Relaxed point defects in In3GaSe3 (Pnnm)

Each is one defect in a periodic cell, named by the atoms that it adds and removes. Nearby atoms may have rearranged, and its site needn't be the most stable one. Unless it was free, the lattice is the bulk crystal's, which may come from another functional.

In in place of one Se atom (Ga12In37Se35, charge +1), loosely relaxed in r2SCAN+rVV10:
84
Lattice="0 0 -11.9331 0 -12.2291 0 -15.2217 0 0" pbc="T T T"
Se -8.516 -10.429 -11.915
Se -13.699 -10.294 -11.923
In -8.729 -7.429 -11.896
In -12.478 -6.421 -11.932
In -2.816 -5.808 -11.932
Ga -0.801 -4.072 -11.885
In -3.091 -2.098 -10.394
In -4.908 -12.109 -9.991
Se -0.898 -7.949 -9.967
Se -14.383 -4.276 -9.979
In -10.247 -0.275 -9.972
In -1.391 -10.737 -9.916
Ga -6.982 -10.474 -9.923
In -11.941 -10.277 -9.904
Se -6.21 -8.093 -9.894
Se -11.086 -7.779 -9.912
Se -4.21 -4.476 -9.917
Se -9.077 -4.211 -9.921
Ga -8.179 -1.873 -9.935
In -13.874 -1.48 -9.825
Se -1.49 -1.911 -8.113
Se -3.487 -10.653 -7.992
Se -13.818 -10.327 -7.971
In -4.295 -8.133 -7.985
In -2.724 -5.812 -7.976
In -6.491 -4.895 -7.956
In -10.911 -4.151 -7.953
Ga -0.63 -4.245 -7.952
Se -6.668 -1.897 -7.96
Se -11.728 -1.648 -7.953
Se -8.506 -10.402 -7.931
Ga -14.645 -7.965 -7.928
In -8.733 -7.394 -7.911
In -12.537 -6.427 -7.947
In -4.971 -12.083 -5.955
In -1.162 -11.001 -5.967
Ga -6.987 -10.422 -5.975
In -12.034 -10.267 -5.957
Se -6.083 -8.104 -5.976
Se -0.936 -7.991 -5.953
Se -11.151 -7.774 -5.96
Se -4.115 -4.479 -5.969
Se -14.371 -4.226 -5.953
Se -9.092 -4.19 -5.971
In -3.197 -2.003 -5.997
Ga -8.199 -1.857 -5.984
In -14.097 -1.265 -5.96
In -10.208 -0.168 -6.004
Se -3.515 -10.621 -3.966
Se -8.528 -10.415 -4.015
Ga -14.647 -7.945 -3.979
In -8.728 -7.392 -4.015
In -12.528 -6.418 -3.965
In -2.726 -5.802 -3.96
In -6.477 -4.85 -4.016
In -10.877 -4.162 -3.966
Se -6.68 -1.886 -4.003
Se -11.645 -1.651 -4.013
Se -13.808 -10.303 -3.936
In -4.336 -8.096 -3.945
Ga -0.639 -4.237 -3.945
Se -1.52 -1.906 -3.85
In -13.862 -1.387 -2.182
In -1.335 -10.746 -2.097
Ga -7.054 -10.446 -2.004
In -11.922 -10.269 -1.998
Se -6.25 -8.083 -2.039
Se -0.909 -7.928 -1.95
Se -11.054 -7.782 -2.005
Se -4.187 -4.432 -2.007
Se -9.049 -4.219 -2
Ga -8.173 -1.871 -1.997
In -10.244 -0.282 -2.001
In -4.929 -11.993 -1.941
Se -14.435 -4.214 -1.912
In -3.181 -2.009 -1.647
Se -3.593 -10.478 -0.009
Ga -14.587 -7.956 -0.005
In -4.497 -8.033 -0.012
In -6.494 -4.91 -0.019
In -10.841 -4.156 -0.004
Se -6.69 -1.935 -0.001
Se -11.696 -1.667 -0.006
In -0.475 -0.503 -0.009

In in place of one Se atom (Ga12In37Se35, charge +3), loosely relaxed in r2SCAN+rVV10:
84
Lattice="0 0 -11.9331 0 -12.2291 0 -15.2217 0 0" pbc="T T T"
Se -8.526 -10.463 -11.926
Se -3.718 -10.421 -11.93
In -8.69 -7.454 -11.921
Ga -0.813 -4.208 -11.93
In -3.015 -1.98 -10.377
In -1.551 -10.662 -10.039
Se -0.922 -7.973 -10.007
Se -14.399 -4.334 -10.031
In -13.824 -1.651 -9.979
In -4.956 -12.115 -9.942
Ga -7.045 -10.496 -9.914
In -11.878 -10.261 -9.863
Se -11.01 -7.783 -9.892
Se -4.193 -4.338 -9.918
Se -9.059 -4.229 -9.874
Ga -8.189 -1.89 -9.914
In -10.246 -0.289 -9.91
Se -6.274 -8.118 -9.846
Se -13.901 -10.397 -8.064
Se -1.361 -1.879 -8.15
Se -3.422 -10.639 -8.03
In -4.271 -8.112 -8.015
Ga -14.679 -8.008 -7.958
In -12.555 -6.487 -7.961
In -2.752 -5.758 -8.01
Ga -0.616 -4.265 -7.968
In -11.004 -4.161 -7.989
Se -11.879 -1.667 -8.029
Se -8.53 -10.402 -7.879
In -6.464 -4.868 -7.919
Se -6.7 -1.881 -7.909
In -8.736 -7.365 -7.8
In -1.154 -10.989 -5.952
Ga -6.951 -10.416 -5.974
In -12.215 -10.334 -5.973
Se -6.002 -8.132 -5.973
Se -0.948 -8.014 -5.964
Se -11.243 -7.862 -5.972
Se -4.037 -4.398 -5.977
Se -14.362 -4.266 -5.974
Se -9.228 -4.141 -5.971
Ga -8.272 -1.86 -5.966
In -3.041 -1.935 -5.97
In -14.152 -1.288 -5.973
In -10.187 -0.052 -5.963
In -4.981 -12.148 -5.949
Se -8.525 -10.434 -4.053
In -8.722 -7.388 -4.103
In -6.472 -4.845 -4.086
Ga -14.671 -8.005 -3.981
In -12.546 -6.484 -3.981
Ga -0.623 -4.276 -3.972
Se -6.693 -1.887 -4.04
Se -3.434 -10.613 -3.903
Se -13.885 -10.385 -3.878
In -4.301 -8.095 -3.914
In -2.759 -5.763 -3.947
In -10.988 -4.163 -3.949
Se -11.864 -1.659 -3.897
Se -1.362 -1.887 -3.784
In -11.87 -10.258 -2.079
Se -6.295 -8.113 -2.083
Se -9.048 -4.234 -2.059
In -4.955 -12.103 -1.967
Ga -7.05 -10.499 -2.014
Se -11.01 -7.78 -2.046
Se -4.201 -4.332 -2.032
Ga -8.185 -1.888 -2.021
In -13.827 -1.674 -1.956
In -10.244 -0.289 -2.03
In -1.581 -10.659 -1.885
Se -0.924 -7.978 -1.932
Se -14.411 -4.349 -1.911
In -3.03 -1.981 -1.579
Se -13.561 -10.246 -0.007
Ga -14.573 -7.956 -0.005
In -4.635 -7.961 -0.004
In -12.412 -6.484 -0.007
In -2.968 -5.742 -0.006
In -6.52 -4.869 -0.022
In -10.763 -4.228 -0.002
Se -6.72 -1.942 -0.004
Se -11.628 -1.717 -0.002
In -0.127 -0.146 -0.014

In in place of one Se atom (Ga12In37Se35, charge -1), relaxed in r2SCAN+rVV10:
84
Lattice="0 0 -11.9331 0 -12.2291 0 -15.2217 0 0" pbc="T T T"
In -8.615 -10.86 -11.917
Se -3.568 -10.579 -11.929
In -4.356 -8.084 -11.923
In -8.378 -7.122 -11.913
In -10.308 -0.283 -10.089
In -1.136 -10.963 -10.021
Se -0.901 -7.968 -9.972
Se -4.174 -4.417 -9.96
Se -9.119 -4.264 -9.958
Se -14.322 -4.241 -9.969
In -3.334 -1.896 -9.959
In -11.982 -10.304 -9.896
Se -6.135 -8.04 -9.894
Se -11.007 -7.838 -9.944
Ga -8.263 -1.896 -9.896
In -14.121 -1.255 -9.934
In -4.942 -11.816 -9.811
Ga -7.131 -10.362 -9.837
Se -13.853 -10.298 -7.951
In -4.254 -8.06 -7.961
Ga -14.661 -7.936 -7.96
In -12.491 -6.497 -7.995
In -2.688 -5.762 -7.966
In -6.514 -4.874 -7.955
In -10.939 -4.183 -7.954
Ga -0.581 -4.233 -7.984
Se -1.473 -1.907 -7.986
Se -11.754 -1.695 -7.983
Se -3.334 -10.52 -7.938
In -8.736 -7.408 -7.857
Se -6.739 -1.912 -7.942
Se -8.523 -10.342 -7.82
In -4.829 -11.853 -5.971
In -1.011 -11.015 -5.952
Ga -6.965 -10.358 -5.964
In -12.045 -10.347 -5.955
Se -6.034 -8.025 -5.964
Se -11.159 -7.852 -5.959
Se -0.932 -7.903 -5.97
Se -4.12 -4.438 -5.972
Se -14.325 -4.255 -5.989
Se -9.136 -4.218 -5.961
Ga -8.241 -1.875 -5.966
In -3.266 -1.941 -5.985
In -14.028 -1.329 -5.989
In -10.372 -0.366 -5.942
Se -8.498 -10.349 -4.081
Se -3.358 -10.543 -4.001
Se -13.893 -10.302 -3.99
In -4.22 -8.069 -3.985
Ga -14.678 -7.929 -3.974
In -8.744 -7.419 -4.033
In -2.658 -5.771 -4.005
In -6.506 -4.913 -4.016
In -10.964 -4.185 -3.99
Ga -0.57 -4.217 -3.974
Se -6.716 -1.923 -4.015
Se -1.458 -1.887 -3.989
In -12.498 -6.506 -3.93
Se -11.795 -1.712 -3.942
In -4.979 -11.848 -2.085
In -11.989 -10.319 -2.071
Ga -7.127 -10.312 -2.053
Ga -8.268 -1.913 -2.074
Se -6.095 -8.026 -2.047
Se -0.917 -7.958 -1.953
Se -11.019 -7.848 -1.992
Se -4.149 -4.439 -1.995
Se -9.125 -4.281 -1.995
Se -14.329 -4.23 -1.977
In -3.326 -1.908 -2.016
In -14.111 -1.247 -1.993
In -1.155 -10.967 -1.917
In -10.275 -0.26 -1.812
Se -13.737 -10.322 -0.004
Ga -14.604 -7.98 -0.002
In -12.433 -6.536 0
In -2.708 -5.816 -0.004
In -6.362 -4.644 -0.031
In -10.941 -4.182 -0.009
Ga -0.617 -4.247 -0.001
Se -1.502 -1.917 -0.012
Se -6.79 -1.805 -0.017
Se -11.812 -1.707 0

In in place of one Se atom (Ga12In37Se35, charge -3), relaxed in r2SCAN+rVV10:
84
Lattice="0 0 -11.9331 0 -12.2291 0 -15.2217 0 0" pbc="T T T"
Se -3.566 -10.592 -11.932
Se -13.787 -10.314 -11.895
Ga -14.658 -7.956 -11.916
In -4.257 -8.043 -11.921
In -12.552 -6.419 -11.926
In -2.523 -5.74 -11.927
Se -11.773 -1.638 -11.93
In -3.134 -1.98 -10.161
Ga -7.025 -10.402 -9.952
Se -6.191 -8.025 -9.955
Se -9.095 -4.19 -9.976
Ga -8.19 -1.846 -9.973
In -10.295 -0.289 -9.954
In -4.987 -12.074 -9.901
In -1.207 -11.036 -9.926
In -11.963 -10.264 -9.922
Se -0.921 -7.957 -9.929
Se -11.102 -7.764 -9.944
Se -4.176 -4.451 -9.945
Se -14.24 -4.36 -9.863
In -14.075 -1.397 -9.855
Se -3.567 -10.561 -7.962
In -4.392 -8.066 -7.959
Ga -14.634 -7.971 -7.952
In -12.544 -6.392 -7.953
In -2.74 -5.794 -7.987
In -6.498 -4.862 -8.016
Ga -0.586 -4.292 -7.956
Se -6.723 -1.893 -7.968
Se -8.557 -10.376 -7.93
Se -13.744 -10.299 -7.922
In -8.737 -7.396 -7.937
In -10.854 -4.154 -7.946
Se -1.475 -1.968 -7.92
Se -11.651 -1.651 -7.944
In -4.935 -11.939 -5.959
In -1.229 -10.929 -6.011
Ga -7.059 -10.411 -5.951
Se -0.918 -7.976 -5.969
Se -11.081 -7.763 -5.957
Se -4.187 -4.463 -5.97
Se -14.304 -4.298 -5.987
Se -9.031 -4.219 -5.978
In -3.294 -1.981 -5.981
Ga -8.222 -1.86 -5.974
In -14.199 -1.245 -6.008
In -10.276 -0.256 -5.99
In -11.95 -10.246 -5.917
Se -6.183 -8.049 -5.948
Se -1.445 -1.946 -4.069
Se -3.51 -10.58 -3.991
Se -13.813 -10.351 -3.959
Se -8.55 -10.344 -3.966
In -4.341 -8.086 -3.973
Ga -14.645 -7.995 -3.97
In -12.572 -6.39 -3.958
In -2.719 -5.789 -3.974
Ga -0.575 -4.273 -4.01
In -10.866 -4.164 -4.009
Se -6.726 -1.879 -3.991
Se -11.686 -1.669 -4.012
In -8.739 -7.376 -3.945
In -6.453 -4.836 -3.936
Se -14.238 -4.364 -2.099
In -14.034 -1.406 -2.056
In -4.972 -12.096 -2.025
In -1.203 -11.013 -2.013
Ga -7 -10.411 -1.974
In -12.002 -10.29 -1.967
Se -6.141 -8.043 -1.985
Se -0.917 -7.956 -1.966
Se -11.143 -7.79 -1.989
Se -4.138 -4.458 -2.006
Se -9.1 -4.181 -1.973
Ga -8.2 -1.847 -1.987
In -10.307 -0.292 -2.021
In -3.097 -1.982 -1.817
Se -8.57 -10.333 -0.009
In -8.736 -7.397 0.001
In -6.406 -4.932 -0.034
In -10.93 -4.13 -0.011
Ga -0.524 -3.899 -0.006
Se -6.681 -1.888 -0.023
In -1.065 -1.272 -0.016

In in place of one Se atom (Ga12In37Se35, charge +2, atomic moments summing to 0.6 μB), relaxed in r2SCAN+rVV10:
84
Lattice="0 0 -11.9331 0 -12.2291 0 -15.2217 0 0" pbc="T T T"
Se -3.69 -10.436 -11.93
Se -13.629 -10.278 -11.93
Ga -14.579 -7.962 -11.931
In -8.704 -7.45 -11.922
In -3.078 -2.012 -10.343
In -1.525 -10.681 -10.001
Se -0.927 -7.957 -9.998
Se -14.379 -4.323 -10.015
In -4.973 -12.099 -9.941
Ga -7.049 -10.467 -9.917
In -11.908 -10.27 -9.877
Se -6.268 -8.09 -9.863
Se -11.035 -7.788 -9.9
Se -4.202 -4.398 -9.92
Se -9.053 -4.227 -9.892
Ga -8.178 -1.885 -9.927
In -13.86 -1.586 -9.901
In -10.254 -0.297 -9.933
Se -1.401 -1.895 -8.129
Se -3.467 -10.639 -8.008
Se -13.881 -10.377 -8.029
In -4.295 -8.119 -8.006
Ga -14.677 -7.999 -7.958
In -12.55 -6.472 -7.957
In -2.745 -5.781 -7.999
Ga -0.614 -4.266 -7.969
In -10.952 -4.167 -7.97
Se -11.802 -1.67 -7.987
Se -8.536 -10.402 -7.892
In -6.478 -4.878 -7.927
Se -6.685 -1.885 -7.929
In -8.75 -7.386 -7.832
In -1.171 -10.985 -5.961
Ga -6.974 -10.416 -5.973
In -12.171 -10.32 -5.959
Se -6.039 -8.119 -5.976
Se -0.951 -8.003 -5.965
Se -11.226 -7.842 -5.965
Se -4.062 -4.427 -5.975
Se -14.354 -4.256 -5.976
Se -9.157 -4.171 -5.973
In -3.085 -1.964 -5.965
Ga -8.244 -1.863 -5.971
In -14.13 -1.279 -5.965
In -10.224 -0.122 -5.985
In -4.978 -12.125 -5.946
In -8.737 -7.409 -4.077
In -6.468 -4.851 -4.051
Se -8.533 -10.44 -4.039
Ga -14.676 -7.989 -3.977
In -12.548 -6.459 -3.977
Ga -0.613 -4.261 -3.969
In -10.931 -4.168 -3.965
Se -6.688 -1.893 -4.027
Se -11.757 -1.662 -3.962
Se -3.476 -10.608 -3.935
Se -13.882 -10.364 -3.891
In -4.324 -8.09 -3.926
In -2.75 -5.762 -3.945
Se -1.395 -1.889 -3.808
Se -6.288 -8.113 -2.072
In -13.829 -1.582 -2.059
In -1.51 -10.662 -1.971
Ga -7.048 -10.497 -2.018
In -11.904 -10.267 -2.044
Se -11.035 -7.786 -2.034
Se -4.178 -4.331 -2.024
Se -9.044 -4.231 -2.037
Ga -8.176 -1.884 -2.012
In -10.247 -0.291 -2.018
In -4.93 -12.085 -1.949
Se -0.924 -7.934 -1.928
Se -14.38 -4.322 -1.933
In -3.003 -1.975 -1.543
Se -8.531 -10.451 0.001
In -4.604 -7.988 -0.01
In -12.432 -6.463 -0.001
In -2.923 -5.76 -0.021
In -6.504 -4.881 -0.042
In -10.782 -4.196 0
Ga -0.765 -4.203 -0.005
Se -6.698 -1.942 -0.004
Se -11.65 -1.7 -0.004
In -0.277 -0.28 -0.032

In in place of one Se atom (Ga12In37Se35, charge -2, atomic moments summing to 0.6 μB), relaxed in r2SCAN+rVV10:
84
Lattice="0 0 -11.9331 0 -12.2291 0 -15.2217 0 0" pbc="T T T"
Se -3.565 -10.555 -11.932
Se -13.778 -10.325 -11.908
Ga -14.649 -7.97 -11.924
In -4.28 -8.013 -11.932
In -8.751 -7.385 -11.926
In -12.54 -6.429 -11.925
In -2.523 -5.733 -11.919
Ga -0.504 -3.91 -11.905
In -3.216 -2.02 -10.22
In -1.263 -10.99 -9.967
Ga -7.022 -10.379 -9.951
Se -6.19 -8.01 -9.954
Se -9.088 -4.199 -9.954
Ga -8.186 -1.858 -9.956
In -10.281 -0.287 -9.951
In -4.99 -12.05 -9.913
In -11.964 -10.272 -9.93
Se -0.917 -7.991 -9.935
Se -11.1 -7.775 -9.935
Se -4.203 -4.487 -9.943
In -13.991 -1.501 -9.887
Se -14.23 -4.402 -9.849
Se -3.55 -10.572 -7.974
Se -13.779 -10.347 -7.953
In -4.384 -8.075 -7.965
Ga -14.637 -8 -7.95
In -2.746 -5.798 -7.97
In -6.508 -4.871 -7.985
Ga -0.601 -4.287 -7.953
Se -1.483 -1.958 -8
Se -6.696 -1.891 -7.968
Se -11.683 -1.659 -7.95
Se -8.547 -10.375 -7.932
In -8.742 -7.4 -7.927
In -12.54 -6.419 -7.942
In -10.867 -4.165 -7.938
In -4.923 -11.954 -5.956
In -1.222 -10.944 -6
Ga -7.044 -10.414 -5.959
Se -6.172 -8.057 -5.953
Se -0.924 -7.993 -5.97
Se -11.089 -7.787 -5.956
Se -4.16 -4.446 -5.961
Se -14.333 -4.276 -5.978
Se -9.035 -4.202 -5.972
In -3.239 -1.97 -5.984
Ga -8.192 -1.854 -5.973
In -14.178 -1.253 -5.977
In -10.26 -0.252 -5.999
In -11.974 -10.267 -5.94
Se -3.51 -10.57 -3.984
Se -13.818 -10.352 -3.965
Se -8.557 -10.36 -3.98
In -4.349 -8.074 -3.97
Ga -14.651 -7.994 -3.974
In -8.749 -7.371 -3.964
In -12.568 -6.403 -3.958
In -2.728 -5.778 -3.964
Ga -0.581 -4.278 -3.982
In -10.875 -4.167 -4.009
Se -6.704 -1.87 -3.981
Se -1.464 -1.943 -3.975
Se -11.682 -1.667 -4.02
In -6.448 -4.828 -3.944
Se -14.238 -4.364 -2.079
In -13.986 -1.41 -2.068
In -4.976 -11.982 -2.003
In -1.186 -10.98 -2.024
Ga -7.045 -10.37 -1.984
In -11.998 -10.288 -1.979
Se -6.162 -8.028 -1.993
Se -0.918 -7.956 -1.965
Se -11.131 -7.792 -1.994
Se -4.122 -4.419 -1.984
Se -9.097 -4.188 -1.987
Ga -8.197 -1.854 -1.988
In -10.292 -0.284 -2.034
In -3.198 -1.922 -1.795
Se -8.572 -10.336 -0.007
In -6.428 -4.922 -0.047
In -10.903 -4.15 -0.006
Se -6.696 -1.892 -0.015
Se -11.746 -1.656 0.001
In -1.019 -1.229 -0.01

Ga in place of one Se atom (Ga13In36Se35, charge +1), relaxed in r2SCAN+rVV10:
84
Lattice="0 0 -11.9331 0 -12.2291 0 -15.2217 0 0" pbc="T T T"
Se -13.744 -10.296 -11.919
In -4.387 -8.129 -11.922
Ga -14.632 -7.955 -11.927
In -8.581 -6.995 -11.924
In -11.014 -4.091 -11.931
Se -11.814 -1.608 -11.915
Se -6.883 -1.555 -11.929
In -1.113 -10.953 -9.966
In -11.912 -10.207 -9.955
Se -6.251 -8.174 -9.968
Se -10.996 -7.745 -9.978
Se -4.138 -4.431 -9.955
Se -9.137 -4.214 -9.98
In -3.236 -1.941 -9.95
In -4.826 -11.877 -9.854
Se -0.906 -7.982 -9.942
Se -14.332 -4.288 -9.95
Ga -8.307 -1.872 -9.851
In -14.159 -1.278 -9.927
In -10.374 -0.296 -9.917
Ga -7.109 -10.549 -9.75
Se -13.726 -10.305 -7.976
In -4.397 -8.057 -7.99
Ga -14.614 -7.96 -7.97
In -12.496 -6.448 -7.984
In -6.47 -4.849 -7.962
Ga -0.582 -4.302 -7.951
In -10.939 -4.138 -7.96
Se -3.411 -10.512 -7.937
In -8.695 -7.357 -7.897
In -2.707 -5.826 -7.947
Se -1.444 -1.951 -7.944
Se -6.744 -1.904 -7.95
Se -11.781 -1.638 -7.944
Se -8.571 -10.392 -7.842
In -4.848 -11.88 -5.968
In -1.059 -10.974 -6.032
Ga -7.005 -10.415 -5.951
In -11.943 -10.252 -5.958
Se -6.143 -8.06 -5.953
Se -0.881 -7.994 -5.976
Se -11.089 -7.757 -5.961
Se -4.159 -4.459 -5.965
Se -14.296 -4.284 -5.979
Se -9.135 -4.204 -5.966
In -3.281 -1.968 -5.972
Ga -8.246 -1.872 -5.965
In -10.312 -0.288 -5.968
In -14.115 -1.282 -5.937
Se -3.333 -10.514 -4.059
Se -8.552 -10.402 -4.05
Ga -14.63 -7.949 -3.968
In -8.711 -7.393 -3.994
In -12.514 -6.426 -3.96
In -2.699 -5.819 -3.992
In -6.493 -4.873 -3.985
Ga -0.576 -4.299 -3.994
In -10.937 -4.125 -3.971
Se -1.442 -1.958 -4.004
Se -6.761 -1.904 -3.976
Se -13.74 -10.286 -3.95
In -4.346 -8.073 -3.948
Se -11.746 -1.609 -3.941
In -4.793 -11.869 -2.151
Ga -7.041 -10.519 -2.16
Ga -8.303 -1.864 -2.06
In -1.1 -10.957 -1.979
In -11.941 -10.199 -1.967
Se -6.201 -8.151 -1.982
Se -0.908 -7.982 -1.975
Se -11.022 -7.742 -1.973
Se -4.139 -4.442 -1.984
Se -14.329 -4.281 -1.997
Se -9.141 -4.198 -1.951
In -3.236 -1.948 -2
In -14.157 -1.272 -2.003
In -10.369 -0.27 -1.962
Ga -7.941 -11.317 -0.014
Se -3.5 -10.603 -0.015
In -12.509 -6.442 0.001
In -2.715 -5.862 -0.006
In -6.331 -4.639 -0.006
Ga -0.599 -4.315 -0.003
Se -1.431 -1.959 -0.004

Ga in place of one Se atom (Ga13In36Se35, charge +3), relaxed in r2SCAN+rVV10:
84
Lattice="0 0 -11.9331 0 -12.2291 0 -15.2217 0 0" pbc="T T T"
Se -8.507 -10.489 -11.929
Se -3.694 -10.475 -11.93
In -8.68 -7.481 -11.92
Ga -0.878 -4.149 -11.93
In -3.039 -2.03 -10.386
In -1.488 -10.712 -10.098
Se -14.425 -4.25 -10.059
Se -0.925 -7.997 -10.015
In -13.897 -1.556 -10.034
In -4.935 -12.136 -9.941
Ga -7.031 -10.523 -9.908
Se -11.011 -7.773 -9.893
Se -4.212 -4.383 -9.915
Se -9.081 -4.232 -9.871
Ga -8.191 -1.899 -9.912
In -10.254 -0.307 -9.913
In -11.85 -10.258 -9.843
Se -6.254 -8.142 -9.845
Se -1.371 -1.865 -8.172
Se -3.373 -10.667 -8.061
Se -13.905 -10.392 -8.074
Se -11.928 -1.643 -8.055
In -4.24 -8.141 -8.022
Ga -14.687 -8.004 -7.966
In -12.566 -6.477 -7.968
In -2.735 -5.769 -8.012
Ga -0.614 -4.245 -7.982
In -11.044 -4.133 -8
Se -8.521 -10.412 -7.874
In -6.458 -4.864 -7.897
Se -6.716 -1.889 -7.899
In -8.73 -7.363 -7.79
In -4.949 -12.12 -5.952
In -1.137 -10.986 -5.954
Ga -6.944 -10.416 -5.973
In -12.221 -10.328 -5.974
Se -5.966 -8.146 -5.975
Se -0.952 -8.009 -5.966
Se -11.265 -7.846 -5.971
Se -4.012 -4.401 -5.976
Se -14.368 -4.258 -5.976
Se -9.286 -4.134 -5.967
Ga -8.298 -1.868 -5.968
In -3.033 -1.931 -5.966
In -14.161 -1.291 -5.971
In -10.208 -0.057 -5.966
Se -8.516 -10.438 -4.058
In -8.714 -7.383 -4.108
In -6.463 -4.84 -4.105
Ga -14.683 -8.001 -3.974
In -12.562 -6.473 -3.975
Ga -0.618 -4.256 -3.958
Se -6.71 -1.889 -4.049
Se -3.39 -10.64 -3.876
Se -13.889 -10.381 -3.875
In -4.264 -8.122 -3.911
In -2.742 -5.771 -3.944
In -11.039 -4.131 -3.936
Se -11.926 -1.633 -3.866
Se -1.365 -1.87 -3.755
In -11.844 -10.252 -2.102
Se -6.27 -8.14 -2.085
Se -9.074 -4.236 -2.067
In -4.939 -12.135 -1.969
Ga -7.034 -10.525 -2.025
Se -11.013 -7.768 -2.046
Se -4.214 -4.37 -2.036
Ga -8.191 -1.899 -2.024
In -10.255 -0.307 -2.028
Se -0.926 -8.008 -1.924
Se -14.436 -4.274 -1.88
In -13.91 -1.586 -1.891
In -1.512 -10.73 -1.833
In -3.038 -2.025 -1.549
Ga -15.192 -12.195 -0.005
Se -13.54 -10.243 -0.007
In -4.612 -8.008 -0.004
Ga -14.58 -7.943 -0.005
In -12.417 -6.472 -0.004
In -2.953 -5.784 -0.008
In -6.531 -4.892 -0.034
In -10.779 -4.213 -0.004
Se -6.729 -1.957 -0.006
Se -11.643 -1.699 -0.001

Ga in place of one Se atom (Ga13In36Se35, charge -1), relaxed in r2SCAN+rVV10:
84
Lattice="0 0 -11.9331 0 -12.2291 0 -15.2217 0 0" pbc="T T T"
Ga -8.473 -10.956 -11.914
Se -3.534 -10.592 -11.929
Se -13.739 -10.313 -11.929
In -4.349 -8.103 -11.924
Ga -14.618 -7.977 -11.93
In -8.432 -7.147 -11.908
Se -11.782 -1.667 -11.927
In -10.21 -0.208 -10.148
In -1.124 -10.979 -9.998
Se -0.903 -7.979 -9.957
Se -4.172 -4.429 -9.963
Se -9.129 -4.264 -9.957
Se -14.332 -4.246 -9.966
In -3.326 -1.911 -9.956
Ga -7.147 -10.414 -9.911
In -11.948 -10.274 -9.912
Se -6.153 -8.088 -9.921
Se -11.019 -7.792 -9.948
Ga -8.252 -1.912 -9.891
In -14.079 -1.259 -9.916
In -4.937 -11.838 -9.829
Se -13.794 -10.298 -7.952
In -4.287 -8.078 -7.966
Ga -14.645 -7.947 -7.957
In -12.498 -6.468 -7.981
In -2.698 -5.781 -7.973
In -6.505 -4.888 -7.961
Ga -0.591 -4.239 -7.976
In -10.947 -4.146 -7.951
Se -1.476 -1.914 -7.98
Se -11.728 -1.654 -7.987
Se -3.36 -10.536 -7.938
Se -8.512 -10.362 -7.856
In -8.724 -7.412 -7.876
Se -6.727 -1.934 -7.94
In -4.835 -11.866 -5.964
In -1.002 -11.019 -5.952
Ga -6.977 -10.377 -5.96
In -11.987 -10.317 -5.953
Se -6.061 -8.038 -5.96
Se -0.911 -7.937 -5.962
Se -11.128 -7.817 -5.958
Se -4.128 -4.45 -5.973
Se -14.327 -4.266 -5.987
Se -9.139 -4.219 -5.961
In -3.27 -1.952 -5.981
Ga -8.229 -1.882 -5.965
In -13.983 -1.334 -5.985
In -10.34 -0.348 -5.942
Se -3.373 -10.549 -3.998
Se -8.491 -10.366 -4.042
Se -13.827 -10.302 -3.978
In -4.26 -8.079 -3.968
Ga -14.655 -7.94 -3.967
In -8.73 -7.422 -4.007
In -2.676 -5.784 -3.999
In -6.503 -4.915 -4.01
Ga -0.578 -4.233 -3.977
In -10.975 -4.148 -3.995
Se -6.712 -1.94 -4.008
Se -1.456 -1.901 -3.99
In -12.501 -6.475 -3.938
Se -11.773 -1.671 -3.94
In -4.963 -11.861 -2.071
Ga -8.264 -1.92 -2.069
Ga -7.143 -10.372 -1.977
In -11.96 -10.289 -2.035
Se -6.123 -8.073 -2.016
Se -0.913 -7.97 -1.96
Se -11.031 -7.805 -1.985
Se -4.153 -4.444 -1.995
Se -9.137 -4.274 -1.997
Se -14.332 -4.237 -1.982
In -3.314 -1.918 -2.017
In -14.07 -1.248 -1.997
In -1.137 -10.979 -1.935
In -10.18 -0.178 -1.734
In -12.468 -6.494 0.001
In -2.717 -5.819 -0.01
In -6.389 -4.659 -0.032
In -10.952 -4.153 -0.01
Ga -0.622 -4.249 -0.004
Se -1.498 -1.918 -0.01
Se -6.78 -1.815 -0.014
